Relaxed crystal structures

CoZn2Sn (P42/mnm), relaxed in r2SCAN+rVV10:
{"group": "P4_2/mnm", "cell": {"a": 6.291, "c": 6.753}, "sites": [["Co", "4f", 0.3547, 0.3547, 0], ["Sn", "4c", 0, 0.5, 0], ["Zn", "8j", 0.1488, 0.1488, 0.2528]]}

CoZn2Sn (P42/mnm), relaxed in PBEsol:
{"group": "P4_2/mnm", "cell": {"a": 6.289, "c": 6.741}, "sites": [["Co", "4f", 0.3559, 0.3559, 0], ["Sn", "4c", 0, 0.5, 0], ["Zn", "8j", 0.1496, 0.1496, 0.252]]}

Ag2ZnSn (P4/mmm), relaxed in r2SCAN+rVV10:
{"group": "P4/mmm", "cell": {"a": 2.972, "c": 8.379}, "sites": [["Zn", "1a", 0, 0, 0], ["Sn", "1b", 0, 0, 0.5], ["Ag", "2h", 0.5, 0.5, 0.2095]]}

PdHg2Sn (Cmce), relaxed in r2SCAN+rVV10:
{"group": "Cmce", "cell": {"a": 17.651, "b": 6.303, "c": 6.356}, "sites": [["Pd", "8d", 0.0803, 0, 0], ["Sn", "8f", 0, 0.1632, 0.3359], ["Hg", "16g", 0.1748, 0.3188, 0.1691]]}

PdHg4 (Im-3m), relaxed in r2SCAN+rVV10:
{"group": "Im-3m", "cell": {"a": 6.229}, "sites": [["Pd", "2a", 0, 0, 0], ["Hg", "8c", 0.25, 0.25, 0.25]]}

Mn2ZnSn (Cmcm), relaxed in r2SCAN+rVV10:
{"group": "Cmcm", "cell": {"a": 5.93, "b": 9.901, "c": 4.453}, "sites": [["Sn", "4c", 0, 0.3333, 0.25], ["Zn", "4c", 0, 0.8498, 0.25], ["Mn", "8g", 0.241, 0.0802, 0.25]]}

Mn2HgSn (C2/m), relaxed in r2SCAN+rVV10:
{"group": "C2/m", "cell": {"a": 9.94, "b": 6.212, "c": 4.952, "beta": 102.65}, "sites": [["Mn", "8j", 0.1232, 0.2411, 0.2595], ["Hg", "4i", 0.3832, 0, 0.2399], ["Sn", "4i", 0.1339, 0, 0.7591]]}

Mn2CdSn (I4/mmm), relaxed in r2SCAN+rVV10:
{"group": "I4/mmm", "cell": {"a": 4.265, "c": 7.815}, "sites": [["Sn", "2a", 0, 0, 0], ["Cd", "2b", 0, 0, 0.5], ["Mn", "4d", 0, 0.5, 0.25]]}

Mn2HgSn (P4/mmm), relaxed in r2SCAN+rVV10:
{"group": "P4/mmm", "cell": {"a": 4.328, "c": 3.947}, "sites": [["Sn", "1a", 0, 0, 0], ["Hg", "1c", 0.5, 0.5, 0], ["Mn", "2e", 0, 0.5, 0.5]]}

Mg2CuSn (F-43m), relaxed in r2SCAN+rVV10:
{"group": "F-43m", "cell": {"a": 6.713}, "sites": [["Sn", "4a", 0, 0, 0], ["Mg", "4b", 0.5, 0.5, 0.5], ["Cu", "4c", 0.25, 0.25, 0.25], ["Mg", "4d", 0.75, 0.75, 0.75]]}

Mg2NiSn (F-43m), relaxed in r2SCAN+rVV10:
{"group": "F-43m", "cell": {"a": 6.49}, "sites": [["Sn", "4a", 0, 0, 0], ["Mg", "4b", 0.5, 0.5, 0.5], ["Ni", "4c", 0.25, 0.25, 0.25], ["Mg", "4d", 0.75, 0.75, 0.75]]}

ScHg2Sn (P4/mmm), relaxed in r2SCAN+rVV10:
{"group": "P4/mmm", "cell": {"a": 4.31, "c": 4.669}, "sites": [["Sc", "1a", 0, 0, 0], ["Sn", "1c", 0.5, 0.5, 0], ["Hg", "2e", 0, 0.5, 0.5]]}

ScCd2Sn (P4/mmm), relaxed in r2SCAN+rVV10:
{"group": "P4/mmm", "cell": {"a": 4.299, "c": 4.624}, "sites": [["Sc", "1a", 0, 0, 0], ["Sn", "1c", 0.5, 0.5, 0], ["Cd", "2e", 0, 0.5, 0.5]]}

ScHg2Sn (Cmcm), relaxed in r2SCAN+rVV10:
{"group": "Cmcm", "cell": {"a": 6.123, "b": 11.193, "c": 5.098}, "sites": [["Sc", "4c", 0, 0.3274, 0.25], ["Sn", "4c", 0, 0.8404, 0.25], ["Hg", "8g", 0.2609, 0.0813, 0.25]]}

ScHg2Sn (I4/mmm), relaxed in r2SCAN+rVV10:
{"group": "I4/mmm", "cell": {"a": 4.241, "c": 20.906}, "sites": [["Sc", "4e", 0, 0, 0.1815], ["Sn", "4e", 0, 0, 0.3211], ["Hg", "8g", 0, 0.5, 0.0673]]}

ScHg2Sn (I4/mmm), relaxed in r2SCAN+rVV10:
{"group": "I4/mmm", "cell": {"a": 4.281, "c": 9.567}, "sites": [["Sc", "2a", 0, 0, 0], ["Sn", "2b", 0, 0, 0.5], ["Hg", "4d", 0, 0.5, 0.25]]}
